Relaxed structures from a DFT study of an O vacancy near the interface of HfO2/SiO2 on Si(001)

They can include metastable forms and reference structures, such as a clean host or a free molecule. Learned potentials proposed many of the starting structures, and made any amorphous part.

A periodic cell (H8Hf66O259Si244, charge +1, net moment 1 μB), relaxed in HSE06:
577
Lattice="10.8885 10.8885 0 -10.8885 10.8885 0 1.0762 -0.3654 37.9438" pbc="T T T"
O -8.031 13.611 0.144
O 2.859 13.608 0.14
O -2.56 8.105 0.203
O -2.561 18.996 0.199
Si -1.422 9.262 0.272
Si -6.853 14.733 0.292
Si 4.036 14.731 0.285
Si -1.419 20.148 0.265
Si 1.601 1.724 0.42
Si 2.013 7.056 0.389
Si -6.78 9.384 0.425
Si 4.113 9.388 0.431
Si 1.601 12.61 0.417
Si 2.012 17.936 0.374
Si -3.68 6.968 0.499
Si -3.678 17.857 0.497
Si -1.707 3.568 0.62
Si -3.376 12.68 0.582
Si 7.511 12.679 0.586
Si -1.707 14.457 0.619
Si 0.25 19.03 1.546
Si 0.248 8.147 1.553
Si -8.056 10.938 1.62
Si 2.834 10.94 1.623
Si 3.032 5.456 1.721
Si -5.25 8.189 1.745
Si 5.642 8.188 1.746
Si -2.404 10.899 1.72
Si 8.488 10.897 1.716
Si -5.213 13.663 1.661
Si 5.674 13.665 1.662
Si 3.031 16.342 1.714
Si -2.573 5.382 1.802
Si -2.573 16.27 1.801
Si 0.107 2.759 1.854
Si 0.108 13.645 1.851
Si -1.098 6.791 2.997
Si -9.357 9.53 2.996
Si 1.532 9.534 3
Si -3.854 9.567 3.047
Si 7.039 9.566 3.046
Si -6.615 12.262 2.978
Si 4.274 12.265 2.98
Si -1.097 17.678 2.995
Si 1.563 4.155 3.067
Si -6.543 6.796 3.122
Si 4.348 6.797 3.125
Si 1.564 15.042 3.064
Si -1.1 1.288 3.189
Si -3.962 4.106 3.156
Si -1.1 12.178 3.189
Si -3.961 14.993 3.155
Si -2.537 2.705 4.43
Si 0.216 5.486 4.437
Si -7.974 8.187 4.379
Si -2.481 8.162 4.368
Si 2.916 8.188 4.381
Si -5.257 10.912 4.381
Si 5.634 10.912 4.379
Si -7.958 13.625 4.375
Si -2.536 13.594 4.431
Si 2.931 13.626 4.375
Si 0.217 16.373 4.436
Si -2.479 19.049 4.367
Si -5.243 5.465 4.532
Si -10.629 10.833 4.491
Si 0.26 10.835 4.494
Si -5.241 16.352 4.533
Si -1.155 4.089 5.766
Si 4.254 4.079 5.797
Si -3.83 6.833 5.798
Si 1.571 6.844 5.773
Si -6.602 9.54 5.754
Si -1.151 9.495 5.789
Si 4.288 9.541 5.754
Si 6.984 12.25 5.772
Si -9.28 12.257 5.781
Si -3.905 12.251 5.773
Si 1.608 12.259 5.782
Si -1.154 14.977 5.766
Si 4.253 14.969 5.796
Si -3.828 17.721 5.798
Si 1.57 17.731 5.772
Si -1.15 20.383 5.789
Si 0.215 2.726 7.123
Si 2.912 5.471 7.127
Si -5.226 8.19 7.129
Si 5.664 8.189 7.129
Si -2.524 10.885 7.105
Si 8.365 10.884 7.104
Si -5.25 13.615 7.132
Si 0.214 13.615 7.124
Si 5.639 13.616 7.13
Si 2.911 16.359 7.127
Si -2.495 5.447 7.156
Si 0.208 8.157 7.157
Si -7.935 10.904 7.153
Si 2.954 10.905 7.152
Si -2.493 16.335 7.157
Si 0.209 19.045 7.157
Si -1.172 1.36 8.463
Si -3.889 4.081 8.487
Si 1.562 4.114 8.478
Si -6.594 6.809 8.48
Si -1.144 6.806 8.526
Si 4.295 6.81 8.48
Si -9.316 9.527 8.489
Si -3.861 9.547 8.491
Si 1.572 9.529 8.488
Si 7.028 9.547 8.491
Si -1.172 12.25 8.465
Si -6.574 12.266 8.515
Si 4.315 12.268 8.514
Si -3.888 14.97 8.488
Si 1.56 15.003 8.48
Si -1.143 17.695 8.527
Si 2.952 2.784 9.827
Si -5.241 5.445 9.849
Si 5.648 5.446 9.85
Si -7.936 8.179 9.848
Si 2.953 8.182 9.847
Si 0.169 10.869 9.817
Si 11.057 10.868 9.817
Si -2.54 13.596 9.843
Si 8.349 13.594 9.841
Si 2.953 13.673 9.826
Si 0.212 5.441 9.873
Si -2.521 8.178 9.865
Si 8.367 8.178 9.867
Si -5.194 10.911 9.86
Si 5.695 10.913 9.857
Si 0.211 16.33 9.876
Si 1.56 1.378 11.061
Si 1.56 12.269 11.06
Si -1.2 4.082 11.179
Si -3.902 6.818 11.203
Si 1.585 6.822 11.204
Si 6.986 6.819 11.204
Si -6.533 9.531 11.186
Si 4.354 9.538 11.184
Si -1.204 14.974 11.183
Si 1.586 17.709 11.207
Si 4.314 4.107 11.258
Si -1.183 9.539 11.252
Si 9.706 9.54 11.252
Si -3.861 12.248 11.275
Si 7.027 12.247 11.274
Si 4.314 14.995 11.258
Si 0.172 2.653 12.421
Si -7.921 10.971 12.386
Si 2.966 10.977 12.389
Si 0.172 13.544 12.419
Si -2.548 5.465 12.548
Si 2.963 5.519 12.593
Si -5.207 8.177 12.621
Si 0.22 8.174 12.564
Si 5.68 8.185 12.616
Si -5.212 13.621 12.643
Si 5.675 13.619 12.641
Si -2.553 16.355 12.557
Si 2.964 16.405 12.596
Si 0.219 19.063 12.565
Si -2.558 10.851 12.684
Si 8.332 10.852 12.685
Si 1.529 4.044 13.691
Si -9.22 9.604 13.73
Si 1.665 9.608 13.73
Si 1.527 14.933 13.694
Si -1.161 6.814 13.909
Si -6.609 12.201 13.909
Si -1.106 12.216 13.912
Si 4.276 12.209 13.916
Si 9.784 12.213 13.919
Si -1.162 17.708 13.913
Si -6.635 6.918 14.04
Si 4.248 6.932 14.031
Si -3.881 15.019 14.007
Si 7.017 15.015 13.995
Si -3.885 9.479 14.134
Si 7.003 9.483 14.134
Si 2.623 2.518 15.044
Si 0.04 5.178 15.048
Si 0.039 16.071 15.05
Si 0.565 0.188 15.148
Si 0.558 11.079 15.146
Si 2.616 13.41 15.055
Si -2.17 2.975 15.17
Si -7.606 8.778 15.202
Si 3.28 8.788 15.203
Si -5.79 10.404 15.214
Si 5.099 10.409 15.214
Si -2.169 13.865 15.166
Si -5.027 5.76 15.295
Si 5.851 5.781 15.294
Si -2.651 7.843 15.442
Si 8.238 7.851 15.447
O 1.565 1.399 15.588
O 1.562 12.284 15.595
O -1.052 4.085 15.66
O -1.054 14.977 15.657
O -3.828 6.765 15.758
O 7.062 6.77 15.76
H 0.824 5.807 16.133
H 0.82 16.694 16.14
O 3.054 3.325 16.389
O 3.035 14.223 16.4
O 0.312 10.256 16.549
O -2.73 13.102 16.501
O 8.136 13.112 16.501
H -5.511 10.832 16.615
H 5.378 10.833 16.616
O 0.327 21.148 16.554
O 5.106 5.424 16.701
O 2.506 8.682 16.681
O 5.152 16.248 16.706
O 2.504 19.551 16.676
O -1.975 8.101 16.93
O -1.978 19.004 16.935
Si 1.286 9.375 17.515
Si 1.299 20.261 17.518
Si 2.578 3.395 17.927
Si 2.574 14.292 17.944
O -4.424 14.471 17.893
O 1.057 3.994 18.048
O -0.861 5.92 17.974
Si -3.044 13.635 17.989
Si 7.852 13.594 18.014
O 6.453 14.404 17.993
O -0.866 16.832 17.991
Si 5.294 4.672 18.104
O 1.054 14.892 18.078
Si 5.308 15.533 18.13
Si -1.093 7.512 18.163
O 0.346 8.247 18.196
Si -1.098 18.425 18.176
O 0.345 19.152 18.208
O -1.674 3.475 18.491
O -1.683 14.389 18.489
O 3.809 4.227 18.611
Si -0.397 4.499 18.614
O -8.246 12.811 18.562
O 2.658 12.813 18.571
O 3.809 15.12 18.625
Si -0.403 15.41 18.63
O -8.913 10.269 18.686
O 1.937 10.279 18.694
O 7.499 12.342 18.952
O -3.459 12.426 18.956
O -4.963 5.598 19.291
O 5.91 5.6 19.285
Si -8.845 11.663 19.504
Si 2.045 11.672 19.51
O -1.855 7.749 19.609
O -1.863 18.69 19.616
O 0.525 1.247 19.869
O 0.55 12.198 19.894
O -4.234 10.101 19.97
O 6.611 10.07 20.015
O -0.167 4.741 20.189
Si -3.38 11.468 20.233
O -0.198 15.647 20.206
Si 7.512 11.418 20.26
O -1.784 11.177 20.415
O 9.099 11.111 20.5
Si -4.503 5.21 20.794
Si -4.556 16.117 20.801
O -7.985 11.526 20.862
O 2.902 11.491 20.866
Si -0.542 11.975 21.027
Si -0.515 1.021 21.056
O -3.068 4.544 21.072
O -3.115 15.476 21.111
Si -1.638 7.991 21.197
Si -1.724 18.918 21.213
Hf -4.855 8.814 21.299
Hf 5.909 8.803 21.33
O -5.676 15.107 21.43
O 5.278 15.086 21.44
O -4.475 6.683 21.504
O 6.289 6.694 21.515
O -0.41 8.904 21.526
O -3.824 12.128 21.632
O 7.041 12.107 21.636
O 3.238 16.678 21.668
O -0.573 19.858 21.673
Hf -1.175 4.462 21.785
O 3.151 5.816 21.765
Hf -1.203 15.395 21.812
O -0.875 2.412 21.886
O -6.708 8.25 21.863
O -0.887 13.342 21.894
O 4.019 8.264 21.979
O -2.971 8.588 22.02
O 7.795 8.573 22.016
O -1.601 17.497 22.048
O -1.55 6.58 22.062
O 1.574 18.649 22.136
O 2.815 3.2 22.21
Si 3.848 4.424 22.224
O 2.861 14.061 22.177
Si 3.886 15.293 22.193
O 0.182 0.311 22.341
O 0.061 11.196 22.319
Si 3.03 18.118 22.355
Si 2.945 7.2 22.559
O -5.444 10.269 22.579
O 5.339 10.298 22.595
O 1.415 7.578 22.681
Hf -7.773 11.957 22.768
Hf 3.146 11.951 22.764
Hf 0.628 9.377 23.145
O 0.377 15.714 23.135
Hf 0.705 20.154 23.136
O 0.35 4.751 23.155
Hf -3.295 6.659 23.315
O -8.274 9.993 23.282
O 2.52 10 23.296
Hf -3.317 17.555 23.313
Hf -4.32 11.767 23.518
Hf 6.574 11.757 23.527
O -6.016 12.843 23.567
O 4.892 12.858 23.584
O 1.561 12.719 23.681
O 1.587 1.847 23.758
O -4.417 5.039 23.811
O 3.836 15.525 23.847
O -4.421 15.928 23.833
O 3.847 4.633 23.88
Hf -0.475 12.47 23.95
O -2.038 15.779 23.941
Hf -0.447 1.587 23.953
O -2.049 4.884 23.957
O -4.976 7.643 24.038
O 5.894 7.651 24.049
O -2.489 12.894 24.006
O 8.403 12.898 24.005
O 3.368 18.138 24.03
Hf -6.435 9.226 24.125
Hf 1.846 3.855 24.186
O 3.42 7.238 24.187
Hf 4.443 9.234 24.175
Hf 1.837 14.738 24.155
Hf -0.5 6.008 24.715
O -0.26 10.599 24.709
O 10.645 10.656 24.735
Hf -0.462 16.944 24.72
O 0.58 18.742 24.659
O -2.064 7.477 24.755
O -2.161 18.344 24.776
O -4.663 10.183 24.898
O 6.239 10.172 24.888
Hf 5.077 5.94 25.02
Hf -3.388 14.522 25.023
Hf 7.486 14.515 25.015
Hf 5.048 16.838 24.973
O -7.17 11.243 25.086
O 3.723 11.215 25.059
O 0.114 13.97 25.248
O 0.129 3.128 25.291
O 1.402 5.667 25.342
O 1.386 16.393 25.432
O -4.323 12.595 25.52
O 6.571 12.582 25.53
Hf -6.356 13.097 25.71
Hf 4.539 13.106 25.702
O 2.713 3.066 25.915
O 2.704 13.895 25.867
O -5.291 14.914 25.947
O 5.58 14.921 25.921
O -7.165 8.791 26.025
Hf 2.166 18.222 26.005
Hf 2.283 7.306 26.149
O 3.778 8.81 26.113
O -4.153 6.281 26.298
O 6.717 6.284 26.341
O -2.266 9.77 26.512
O 8.629 9.785 26.514
O 3.768 16.935 26.498
O -1.071 5.999 26.593
O 3.8 6.008 26.578
O -1.085 16.898 26.598
Hf -2.566 7.591 26.78
Hf 8.324 7.595 26.785
O 1.271 9.082 26.817
Hf -0.354 10.435 26.803
Hf 10.547 10.45 26.788
Hf 6.85 10.649 26.754
Hf -4.053 10.655 26.755
O 1.446 11.656 26.829
O 1.476 0.791 26.864
O -2.902 3.767 26.905
Hf -7.854 10.481 26.924
Hf 3.036 10.508 26.933
O -2.886 14.655 26.913
O 1.297 20.027 26.871
O -0.946 1.475 27.046
O -0.962 12.348 27.022
Hf 0.949 2.719 27.193
Hf 0.942 13.607 27.155
O 4.673 11.82 27.345
O -6.188 11.815 27.355
O -4.359 8.832 27.559
O 6.538 8.832 27.565
Hf -4.373 4.933 27.888
Hf -4.348 15.818 27.913
O -0.906 7.923 28.029
O -0.897 18.831 28.015
O 2.025 6.917 28.147
O 1.946 17.796 28.054
O -0.503 3.925 28.214
O -3.617 12.039 28.178
O 7.258 12.04 28.177
O -0.488 14.805 28.19
O 2.253 14.677 28.302
O 2.245 3.791 28.363
Hf -2.003 13.391 28.384
Hf 8.871 13.394 28.383
O -2.862 6.194 28.529
O -5.966 14.597 28.492
O 4.915 14.583 28.454
Hf 3.384 16.366 28.486
O -2.836 17.073 28.549
Hf 3.447 5.431 28.577
Hf -0.907 16.753 28.743
Hf -0.94 5.851 28.777
O -5.663 6.41 28.831
O 5.266 6.402 28.881
O -8.106 9.725 28.885
O 2.734 9.753 28.875
O -0.259 10.326 28.856
O 10.627 10.336 28.864
Hf 0.831 8.503 28.994
Hf 0.841 19.41 28.978
Hf -5.283 12.773 29.212
Hf 5.595 12.789 29.2
O 0.929 12.756 29.336
O 0.917 1.869 29.366
Hf -5.107 8.344 29.392
Hf 5.791 8.352 29.399
O -3.575 14.356 29.41
O 7.302 14.375 29.404
O -5.468 10.499 29.644
O 5.399 10.493 29.626
O -7.15 12.404 29.9
O 3.733 12.409 29.894
O 0.185 6.925 30.114
O 0.193 17.83 30.104
Hf 2.347 2.952 30.244
Hf 2.355 13.869 30.196
O -1.606 12.758 30.262
O 9.262 12.766 30.265
O 2.928 5.082 30.428
O -3.501 8.215 30.38
O 7.399 8.242 30.381
O 2.896 15.996 30.363
Hf -7.262 10.377 30.533
Hf 3.613 10.377 30.523
Hf 0.009 11.377 30.584
Hf 10.889 11.37 30.59
O -1.334 15.537 30.749
O -1.344 4.662 30.761
O -6.453 8.497 30.897
O 4.414 8.494 30.884
O 0.882 9.352 30.884
O 0.893 20.254 30.884
O -5.037 13.397 31.245
O 5.858 13.386 31.236
Hf -2.953 14.139 31.41
Hf 7.927 14.131 31.408
O 1.947 0.859 31.601
O 1.939 11.734 31.593
O 1.055 3.691 31.682
O 1.069 14.573 31.658
Si -3.167 8.405 31.948
Si -0.311 4.503 31.985
Si 7.726 8.41 31.953
O 3.517 14.279 32.049
Si -0.297 15.385 31.968
O 3.494 3.363 32.105
O -3.814 4.923 32.09
O -3.811 15.812 32.093
Hf 0.283 18.754 32.15
O -1.709 7.836 32.195
Hf 0.278 7.864 32.166
O 2.414 18.103 32.249
O -1.706 18.728 32.199
O 2.404 7.204 32.264
O -3.407 9.949 32.325
O 7.473 9.949 32.343
O -1.001 10.991 32.273
O 9.878 10.993 32.28
Hf 2.517 5.177 32.5
Si -6.055 13.475 32.524
Si 4.83 13.482 32.507
Hf 2.53 16.079 32.462
O 0.354 5.814 32.634
O -3.068 12.592 32.618
O 7.813 12.594 32.631
O 0.368 16.7 32.608
O -7.69 9.836 32.688
O 3.203 9.837 32.685
O -4.373 7.589 32.761
O 6.513 7.586 32.75
O 4.245 11.999 32.85
Si -2.468 11.138 32.93
Si 8.414 11.14 32.941
O -6.625 11.982 32.859
O 4.739 16.844 32.948
O 4.738 5.952 32.96
Hf -6.823 7.956 32.968
Hf 4.061 7.952 32.965
Si -8.145 11.361 32.993
Si 2.736 11.359 32.987
O -1.124 3.596 33.087
Si -4.501 5.94 33.105
Si 6.387 5.941 33.106
O -1.108 14.482 33.078
O 5.428 14.182 33.847
O 0.292 8.721 33.942
O -5.448 14.179 33.858
O 0.3 19.602 33.934
O 1.925 0.781 34.309
O 1.919 11.668 34.304
O 2.448 5.217 34.449
O 2.449 16.105 34.416
O -3.693 5.84 34.514
O -2.617 10.962 34.549
O -3.694 16.734 34.514
O 8.273 10.963 34.56
Si -0.898 14.323 34.743
Si -0.901 3.435 34.752
O 3.423 7.632 34.816
O 3.423 18.515 34.813
O 0.624 2.877 35.083
O 0.625 13.764 35.084
O -1.622 18.346 35.247
O 3.491 2.518 35.33
O -1.253 4.908 35.298
O -1.624 7.457 35.251
O -2.094 13.393 35.252
O 3.487 13.406 35.324
O 8.793 13.394 35.267
O -1.253 15.795 35.289
Si -0.137 8.142 35.38
Si -5.773 13.666 35.39
Si 5.11 13.668 35.38
Si 2.451 17.352 35.443
Si -0.131 19.024 35.371
Si 1.959 1.944 35.453
Si -2.401 6.057 35.489
Si 2.453 6.476 35.46
O -4.682 12.447 35.525
O 6.203 12.451 35.515
Si 1.957 12.829 35.45
Si -2.399 16.946 35.486
Si -3.069 12.129 35.571
Si 7.815 12.132 35.576
O 0.946 6.999 35.731
O 0.945 17.874 35.72
O -0.088 9.22 36.618
O -5.452 14.672 36.629
O 5.434 14.672 36.621
O -0.079 20.1 36.612
O 1.873 1.249 36.909
O 2.873 5.913 36.92
O 1.874 12.133 36.906
O 2.874 16.79 36.904
O -3.026 5.997 36.982
O -3.021 16.882 36.98
O -2.725 11.68 37.069
O 8.148 11.682 37.076
H -0.16 3.621 37.228
H -5.059 9.591 37.157
H 5.833 9.594 37.162
H -0.162 14.509 37.226
O -6.788 7.889 37.893
O 4.101 7.896 37.902
